Relaxed point defects in TaMoSe2S2Cs (Pmm2)

Each is one defect in a periodic cell, named by the atoms that it adds and removes. Nearby atoms may have rearranged, and its site needn't be the most stable one. Unless it was free, the lattice is the bulk crystal's, which may come from another functional.

One Se vacancy (Cs12Mo12S24Se23Ta12), relaxed in r2SCAN+rVV10:
83
Lattice="6.7116 -8.8447 0 -6.7116 -8.8447 0 0 -17.6893 -17.4049" pbc="T T T"
Ta 3.356 -26.511 -17.379
Ta -3.356 -26.605 -17.286
Ta -0.027 -26.537 -17.345
Ta 0.027 -17.692 -17.345
Se -3.356 -28.35 -15.457
Se 3.356 -24.828 -15.451
Se 0.017 -28.19 -15.36
Se 3.356 -28.134 -15.402
Se -0.146 -24.9 -15.376
Se -0.017 -19.346 -15.36
Se 0.146 -16.055 -15.376
Cs -3.356 -22.926 -14.794
Mo -1.779 -26.648 -14.467
Mo 1.779 -17.803 -14.467
Mo 1.662 -26.482 -14.436
Mo -1.662 -17.637 -14.436
Cs 3.356 -22.139 -13.203
S -1.641 -28.132 -12.556
S 1.705 -28.021 -12.567
S -1.751 -25.055 -12.627
S 1.631 -24.946 -12.551
S 1.641 -19.287 -12.556
S -1.705 -19.176 -12.567
S 1.751 -16.21 -12.627
S -1.631 -16.101 -12.551
Cs -0.338 -22.107 -11.701
Cs 0.338 -13.262 -11.701
Ta -0.008 -26.527 -11.604
Ta 3.356 -17.758 -11.633
Ta 0.008 -17.682 -11.604
Ta -3.356 -17.621 -11.625
Se -3.356 -19.272 -9.675
Se 3.356 -16.072 -9.699
Se -0.018 -24.871 -9.609
Se -0.011 -19.32 -9.595
Se 3.356 -19.347 -9.633
Se -3.356 -16.001 -9.649
Se 0.018 -16.026 -9.609
Se 0.011 -10.475 -9.595
Mo -5.037 -17.653 -8.639
Mo -1.675 -17.653 -8.639
Mo 1.681 -17.683 -8.641
Mo 5.031 -17.683 -8.641
Cs 3.356 -13.247 -7.731
Cs -3.356 -13.249 -7.618
S 1.674 -16.128 -6.756
S 5.038 -16.128 -6.756
S -1.67 -19.193 -6.747
S 1.666 -19.205 -6.734
S -5.05 -16.115 -6.743
S -1.661 -16.115 -6.743
S -1.666 -10.36 -6.734
S 1.67 -10.348 -6.747
Cs -0.026 -22.083 -5.779
Ta -3.356 -17.653 -5.815
Ta 0.003 -17.656 -5.76
Ta 3.356 -17.663 -5.809
Cs 0.026 -13.238 -5.779
Ta -0.003 -8.811 -5.76
Se 3.356 -10.448 -3.855
Se 0.016 -19.298 -3.757
Se -3.356 -16.032 -3.84
Se 3.356 -16.016 -3.849
Se -0.016 -10.453 -3.757
Se -3.356 -10.446 -3.837
Se 0.008 -16.012 -3.744
Se -0.008 -7.168 -3.744
Mo -1.674 -17.667 -2.809
Mo 1.701 -17.652 -2.794
Mo -1.701 -8.807 -2.794
Mo 1.674 -8.822 -2.809
Cs -3.356 -13.272 -1.867
Cs 3.356 -13.229 -1.916
S -1.655 -16.144 -0.913
S -5.01 -10.385 -0.932
S -1.702 -10.385 -0.932
S 1.672 -10.371 -0.922
S 5.04 -10.371 -0.922
S 1.655 -7.299 -0.913
S 1.736 -16.149 -0.829
S -1.736 -7.304 -0.829
Cs -0.08 -13.261 0
Cs 0.08 -4.416 0
